Relaxed crystal structures

Pb2TeO5 (C2/c), relaxed in HSE06:
{"group": "C2/c", "cell": {"a": 13.219, "b": 5.779, "c": 7.559, "beta": 124.03}, "sites": [["Pb", "8f", 0.1569, 0.4873, 0.0051], ["Te", "4a", 0, 0, 0], ["O", "4e", 0, 0.119, 0.25], ["O", "8f", 0.0549, 0.2967, 0.6259], ["O", "8f", 0.1631, 0.1107, 0.132]]}

Pb2MoO5 (C2/m), relaxed in HSE06:
{"group": "C2/m", "cell": {"a": 14.33, "b": 5.872, "c": 7.453, "beta": 112.58}, "sites": [["Pb", "4i", 0.013, 0, 0.25], ["Pb", "4i", 0.3662, 0, 0.896], ["Mo", "4i", 0.3282, 0, 0.3452], ["O", "4g", 0, 0.2477, 0], ["O", "4i", 0.1977, 0, 0.2938], ["O", "4i", 0.3983, 0, 0.6005], ["O", "8j", 0.1427, 0.2618, 0.7636]]}

Lu2TiO5 (Cmcm), relaxed in HSE06:
{"group": "Cmcm", "cell": {"a": 4.004, "b": 10.773, "c": 10.31}, "sites": [["Lu", "8f", 0, 0.1432, 0.0693], ["Ti", "4c", 0, 0.8288, 0.25], ["O", "4c", 0, 0.2747, 0.25], ["O", "8f", 0, 0.0504, 0.623], ["O", "8f", 0, 0.291, 0.5914]]}

Y2HfO5 (Cmcm), relaxed in HSE06:
{"group": "Cmcm", "cell": {"a": 4.087, "b": 11.163, "c": 10.829}, "sites": [["Y", "8f", 0, 0.1395, 0.0659], ["Hf", "4c", 0, 0.8231, 0.25], ["O", "4c", 0, 0.2645, 0.25], ["O", "8f", 0, 0.0486, 0.6188], ["O", "8f", 0, 0.2909, 0.5874]]}

Pb2WO5 (C2/m), relaxed in HSE06:
{"group": "C2/m", "cell": {"a": 14.356, "b": 5.888, "c": 7.481, "beta": 112.28}, "sites": [["Pb", "4i", 0.0112, 0, 0.2482], ["Pb", "4i", 0.3672, 0, 0.8954], ["W", "4i", 0.3287, 0, 0.3449], ["O", "4g", 0, 0.2479, 0], ["O", "4i", 0.1977, 0, 0.2951], ["O", "4i", 0.3995, 0, 0.6004], ["O", "8j", 0.1422, 0.2602, 0.7655]]}

Pb2MoO5 (C2/m), relaxed in HSEsol:
{"group": "C2/m", "cell": {"a": 14.146, "b": 5.759, "c": 7.306, "beta": 113.15}, "sites": [["Pb", "4i", 0.0122, 0, 0.2538], ["Pb", "4i", 0.3647, 0, 0.8895], ["Mo", "4i", 0.3304, 0, 0.3403], ["O", "4g", 0, 0.2472, 0], ["O", "4i", 0.1999, 0, 0.2997], ["O", "4i", 0.4069, 0, 0.5991], ["O", "8j", 0.1441, 0.2582, 0.7764]]}

Bi2SiO5 (Cmc21), relaxed in HSE06:
{"group": "Cmc2_1", "cell": {"a": 15.316, "b": 5.492, "c": 5.364}, "sites": [["Bi", "8b", 0.166, 0.216, 0], ["Si", "4a", 0, 0.3234, 0.4202], ["O", "4a", 0, 0.4811, 0.6827], ["O", "8b", 0.09, 0.1734, 0.4008], ["O", "8b", 0.2525, 0.4802, 0.2158]]}

Lu2TiO5 (Ama2), relaxed in HSE06:
{"group": "Ama2", "cell": {"a": 10.298, "b": 10.747, "c": 4.041}, "sites": [["Lu", "8c", 0.0688, 0.1432, 0], ["Ti", "4b", 0.25, 0.8283, 0.0382], ["O", "4b", 0.25, 0.2747, 0.9883], ["O", "8c", 0.6226, 0.0504, 0.0119], ["O", "8c", 0.592, 0.2917, -0.0014]]}
